Relaxed structures from a DFT study of these cases:
- rutile TiO2 with 4 Te for Ti in 8 formula units; one quasi-random cell, stress-free
- anatase TiO2 with 4 Te for Ti in 8 formula units; one quasi-random cell, stress-free
- α-PbO2-type TiO2 with 4 Te for Ti in 8 formula units; one quasi-random cell, stress-free
- brookite TiO2 with 4 Te for Ti in 8 formula units; one quasi-random cell, stress-free

They can include metastable forms, forms that only their symmetry keeps from distorting, and reference structures, such as a clean host or a free molecule. Many lattices were held, and may come from another functional. Learned potentials proposed many of the starting structures, and made any amorphous part.

A crystal, started in the rutile structure (16 O, 4 Te and 4 Ti atoms), loosely relaxed in PBEsol with the lattice free:
24
Lattice="5.0138 4.9817 -0.0394 4.7989 -4.7658 0.0192 -4.8932 -0.0704 -6.3714" pbc="T T T"
O -1.427 -1.589 -6.313
O 1.377 -3.489 -5.941
O 1.013 -0.949 -5.083
O 1.054 3.716 -5.116
Ti 2.466 2.329 -4.978
O -0.957 0.878 -4.948
Ti 2.317 -2.293 -4.817
O 3.926 1.129 -4.612
O 1.382 1.421 -3.734
O 3.394 -1.264 -3.378
Te -0.028 0.131 -3.398
O 1.614 -3.005 -3.171
Te 4.835 0.038 -3.222
O 3.086 3.345 -3.205
O 4.061 -3.448 -1.955
Te 2.384 2.399 -1.663
Ti 2.453 -2.417 -1.65
O 4.071 0.865 -1.575
O 1.334 -0.785 -1.462
O 5.771 -0.97 -1.396
O 6.784 1.645 -0.247
Te 0.191 -0.06 -0.067
O 3.333 3.154 -0.132
Ti 4.69 -0.23 -0.045

A crystal, started in the rutile structure (16 O, 4 Te and 4 Ti atoms), loosely relaxed in PBEsol with the lattice free:
24
Lattice="5.0655 5.0404 -0.0054 4.7607 -4.736 -0.0059 -4.905 -0.1529 -6.3844" pbc="T T T"
Te 4.755 0.155 -6.383
Ti 0.283 0.294 -6.353
O 3.492 -1.226 -6.013
O -0.835 1.009 -5.029
O 3.895 1.245 -5.05
O 1.044 -0.847 -4.884
Ti 2.646 2.695 -4.932
Ti 2.462 -2.442 -4.784
O 1.048 3.715 -4.497
O -1.378 -1.384 -3.718
O 1.733 -3.272 -3.372
Te 0.041 -0.106 -3.346
O 3.408 -1.488 -3.062
Te 4.768 -0.088 -3.096
O 2.001 1.591 -3.106
O 0.733 -1.343 -1.91
Ti 2.295 -2.409 -1.612
Te 2.715 2.543 -1.59
O 5.705 -0.773 -1.505
O 3.521 -3.957 -1.446
O 3.966 1.003 -1.289
O 3 -1.449 -0.15
O 6.396 1.753 -0.068
O 6.544 -2.892 -0.008

A crystal, started in the rutile structure (16 O, 4 Te and 4 Ti atoms), relaxed in PBEsol with the lattice free:
24
Lattice="4.9318 4.9673 -0.1539 4.7101 -4.7489 0.0646 -4.7598 0.0321 -6.4475" pbc="T T T"
Ti -0.141 -0.197 -6.465
O -2.908 1.628 -6.471
O 1.8 1.638 -6.527
O 3.486 -1.213 -6.275
O 1.191 4.028 -5.224
O 0.981 -0.913 -5.094
O -0.857 1.018 -4.967
Ti 2.477 2.519 -4.868
Ti 2.335 -2.246 -4.653
O 3.847 1.1 -4.6
O 3.509 3.674 -3.775
O 1.518 1.981 -3.468
Te -0.067 0.084 -3.418
O 1.487 -2.964 -3.27
O 3.351 -1.284 -3.314
Te 4.779 0.04 -3.251
O 3.509 -3.866 -1.898
O 3.996 0.831 -1.562
Te 2.616 2.62 -1.484
Ti 2.264 -2.519 -1.369
O 0.846 -1.167 -1.404
O 5.789 -0.912 -1.291
Te 4.959 4.879 -0.158
O 3.371 -1.542 -0.129

A crystal, started in the rutile structure (16 O, 4 Te and 4 Ti atoms), relaxed in r2SCAN+rVV10 with the lattice free:
24
Lattice="4.8049 4.9038 -0.1757 4.6711 -4.768 0.1276 -4.7095 0.1266 -6.5887" pbc="T T T"
Ti -0.065 -0.118 -6.585
O -2.997 1.563 -6.577
O -1.234 3.381 -6.584
O 1.077 4.117 -5.382
O 0.98 -0.902 -5.192
O -0.909 1.027 -5.047
Ti 2.394 2.543 -4.971
Ti 2.275 -2.23 -4.656
O 3.782 1.168 -4.571
O 1.276 1.997 -3.77
O 3.282 3.737 -3.786
Te -0.106 0.16 -3.507
O 3.283 -1.207 -3.44
O 1.429 -2.911 -3.253
Te 4.731 0.068 -3.317
O 3.578 -3.668 -1.967
O 4 0.769 -1.551
O 0.921 -1.087 -1.364
Te 2.485 2.43 -1.45
Ti 2.254 -2.499 -1.306
O 5.767 -1.01 -1.246
Te 4.834 4.801 -0.19
O 3.348 -1.55 -0.06
O 6.412 1.495 -0.08

A crystal, started in the rutile structure (16 O, 4 Te and 4 Ti atoms), relaxed in LDA with the lattice free:
24
Lattice="4.8423 4.861 -0.1076 4.6551 -4.6773 0.0515 -4.7097 0.0092 -6.3883" pbc="T T T"
Te 0.136 4.841 -6.495
Ti -0.15 -0.198 -6.381
O 1.706 1.549 -6.439
O -2.871 1.56 -6.418
O 3.411 -1.223 -6.148
O 1.161 3.934 -5.149
O 0.965 -0.931 -5.037
O -0.839 1.001 -4.902
Ti 2.427 2.457 -4.83
Ti 2.307 -2.262 -4.629
O 3.747 1.014 -4.535
O -1.365 -1.299 -3.632
Te -0.021 0.065 -3.361
O 1.495 1.969 -3.349
O 1.426 -2.977 -3.241
O 3.254 -1.333 -3.209
Te 4.717 -0.028 -3.19
O 3.431 -3.875 -1.878
O 3.92 0.806 -1.546
Te 2.605 2.589 -1.486
Ti 2.214 -2.484 -1.401
O 0.794 -1.157 -1.398
O 5.701 -0.909 -1.258
O 3.313 -1.539 -0.115

A crystal, started in the columbite structure (16 O, 4 Te and 4 Ti atoms), loosely relaxed in PBEsol with the lattice free:
24
Lattice="0.016 -0.0473 5.3319 4.7557 5.4718 -0.0397 -5.3005 5.919 -0.071" pbc="T T T"
O 1.162 8.602 0.043
O -1.958 8.012 0.211
O 3.525 5.043 0.361
O -1.633 5.15 0.652
O -1.455 2.26 1.025
Ti 2.391 3.862 1.161
Te -0.754 6.763 1.166
Te 0.016 1.079 1.292
Ti -2.537 3.801 1.574
O -4.032 5.027 1.969
O 1.156 4.99 1.979
O 1.103 2.509 2.486
O 1.051 8.139 2.731
O -1.884 9.332 2.664
O -1.763 6.734 2.79
O 3.99 5.938 2.931
O -1.311 3.833 3.162
Ti 0.402 4.203 3.484
Te -0.313 10.276 3.556
Ti -2.916 7.757 3.812
Te 1.972 7.285 4.178
O -3.919 6.397 4.33
O 0.576 5.949 4.413
O 1.353 3.317 4.903

A crystal, started in the columbite structure (16 O, 4 Te and 4 Ti atoms), relaxed in PBEsol with the lattice free:
24
Lattice="-0.0332 0.1924 5.2201 4.7704 5.5079 0.1891 -5.4079 6.028 0.2482" pbc="T T T"
O 3.497 4.856 0.203
O 1.214 8.959 0.34
O -1.408 5.253 0.858
Ti 2.47 3.565 0.975
O -1.544 2.463 1.142
Te -0.048 1.255 1.182
Ti -2.733 4.101 1.736
Te -0.401 6.784 1.721
O 1.198 2.325 2.217
O -4.089 5.289 2.161
O 0.606 5.467 2.717
O 3.854 5.99 2.929
O -2.073 9.346 2.88
O 0.986 8.265 2.985
O -1.62 6.615 3.388
O -1.647 3.973 3.48
Ti -2.914 7.782 3.865
Te -0.528 10.588 4.044
Ti -0.273 5 4.336
O -4.134 6.551 4.512
Te 2.13 7.81 4.511
O 0.812 3.788 5.073
O 0.679 6.52 5.229
O -2.288 8.399 5.505

A crystal, started in the columbite structure (16 O, 4 Te and 4 Ti atoms), loosely relaxed in r2SCAN+rVV10 with the lattice free:
24
Lattice="0.0017 0.2153 5.2307 4.7868 5.533 0.2448 -5.406 6.0404 0.2385" pbc="T T T"
O 3.51 4.846 0.238
O 1.263 8.983 0.406
O -1.389 5.3 0.87
Ti 2.465 3.587 1.007
Te -0.056 1.316 1.227
O -1.512 2.499 1.23
Te -0.385 6.783 1.713
Ti -2.714 4.117 1.75
O -4.046 5.302 2.174
O 1.156 2.348 2.274
O 0.645 5.495 2.687
O -2.081 9.333 2.879
O 3.899 5.987 2.982
O 1.059 8.309 3.072
O -1.572 6.65 3.393
O -1.615 4.026 3.511
Ti -2.872 7.823 3.87
Te -0.455 10.666 4.118
Ti -0.232 5.045 4.332
O -4.095 6.534 4.512
Te 2.172 7.88 4.566
O 0.833 3.846 5.098
O 0.723 6.581 5.225
O -2.317 8.414 5.529

A crystal, started in the columbite structure (16 O, 4 Te and 4 Ti atoms), loosely relaxed in LDA with the lattice free:
24
Lattice="0.0419 0.1263 5.1843 4.7826 5.4388 0.1893 -5.1567 5.7277 0.1051" pbc="T T T"
O 3.458 4.872 0.311
O -1.973 7.951 0.256
O 1.35 8.716 0.256
O -1.252 5.063 0.721
O -1.443 2.333 1.075
Ti 2.412 3.595 1.079
Te 0.062 1.117 1.203
Ti -2.489 3.873 1.598
Te -0.228 6.574 1.594
O -3.92 5.021 2.054
O 1.24 2.283 2.24
O 0.807 5.167 2.481
O -1.816 9.057 2.801
O 1.177 7.994 2.884
O 3.915 5.916 2.976
O -1.466 3.77 3.34
O -1.384 6.375 3.254
Ti -2.697 7.529 3.82
Te -0.267 10.161 3.925
Ti -0.069 4.745 4.139
O -3.829 6.215 4.376
Te 2.327 7.511 4.375
O 0.994 3.511 4.893
O 0.867 6.232 5.002

A crystal, started in the brookite structure (16 O, 4 Te and 4 Ti atoms), relaxed in PBEsol with the lattice free:
24
Lattice="-0.2003 -0.1373 5.2904 0.0012 5.3732 -0.1455 -10.954 -0.0058 0.354" pbc="T T T"
O -3.571 0.393 0.143
O -7.749 4.817 0.318
Te -0.938 4.913 0.594
O -10.406 0.975 0.936
Te -4.484 2.02 1.003
O -6.032 3.404 1.156
O -10.474 3.736 1.47
O -5.487 0.742 2.054
Ti -9.381 2.359 2.059
Ti -7.049 4.854 2.076
O -8.19 0.855 2.8
O -3.42 4.122 2.905
O -8.138 3.498 2.976
O -3.18 1.485 3.057
Te -1.94 2.988 3.343
O -10.434 1.898 3.494
Ti -4.392 0.172 3.733
O -5.99 4.437 3.731
O -0.897 4.813 4.003
Te -9.434 0.514 4.561
O -5.684 1.749 4.609
Ti -7.042 3.214 4.708
O -2.166 2.984 5.252
O -8.524 1.992 5.448

A crystal, started in the brookite structure (16 O, 4 Te and 4 Ti atoms), loosely relaxed in r2SCAN+rVV10 with the lattice free:
24
Lattice="-0.253 -0.1274 5.2604 0 5.3325 -0.1358 -11.173 0.0001 0.453" pbc="T T T"
O -1.93 3.103 0.031
O -3.743 0.351 0.265
O -7.883 4.789 0.361
Te -0.875 4.911 0.586
O -10.578 0.997 0.957
Te -4.637 2.003 1.062
O -6.173 3.372 1.22
O -10.612 3.761 1.472
O -5.64 0.765 2.117
Ti -9.559 2.36 2.077
Ti -7.196 4.831 2.119
O -8.363 0.848 2.868
O -8.299 3.472 2.998
O -3.545 4.083 3.002
O -3.336 1.49 3.2
Te -2.078 2.958 3.395
O -10.604 1.905 3.515
Ti -4.539 0.158 3.81
O -6.152 4.389 3.773
O -1.032 4.821 3.975
Te -9.638 0.523 4.558
O -5.877 1.72 4.662
Ti -7.232 3.189 4.732
O -8.726 1.966 5.459

A crystal, started in the brookite structure (16 O, 4 Te and 4 Ti atoms), loosely relaxed in LDA with the lattice free:
24
Lattice="-0.1739 -0.1472 5.2065 0.0066 5.3065 -0.1547 -10.7663 -0.0189 0.3004" pbc="T T T"
O -3.432 0.386 0.104
O -7.623 4.748 0.272
Te -1.002 4.887 0.605
O -10.269 0.963 0.906
Te -4.346 2.016 0.963
O -5.924 3.339 1.108
O -10.333 3.701 1.429
O -5.357 0.715 1.977
Ti -9.231 2.346 1.974
Ti -6.902 4.8 2.005
O -8.031 0.861 2.752
O -3.341 4.016 2.796
O -3.048 1.411 2.921
O -8.007 3.47 2.91
Te -1.827 2.925 3.249
O -10.274 1.864 3.422
Ti -4.282 0.141 3.628
O -5.853 4.357 3.639
O -0.89 4.764 3.939
Te -9.282 0.456 4.452
O -5.526 1.701 4.486
Ti -6.903 3.121 4.585
O -2.119 2.917 5.145
O -8.373 1.938 5.348
